Relaxed crystal structures

MoRu4Ga3 (I4/mmm), relaxed in r2SCAN:
{"group": "I4/mmm", "cell": {"a": 4.278, "c": 12.048}, "sites": [["Mo", "2a", 0, 0, 0], ["Ru", "8g", 0, 0.5, 0.1263], ["Ga", "2b", 0, 0, 0.5], ["Ga", "4e", 0, 0, 0.2507]]}

Ru2MoGa (Fm-3m), relaxed in r2SCAN:
{"group": "Fm-3m", "cell": {"a": 6.095}, "sites": [["Mo", "4a", 0, 0, 0], ["Ga", "4b", 0.5, 0.5, 0.5], ["Ru", "8c", 0.25, 0.25, 0.25]]}

MoRu4Ga3 (Im-3m), relaxed in r2SCAN:
{"group": "Im-3m", "cell": {"a": 6.046}, "sites": [["Mo", "2a", 0, 0, 0], ["Ga", "6b", 0, 0.5, 0.5], ["Ru", "8c", 0.25, 0.25, 0.25]]}
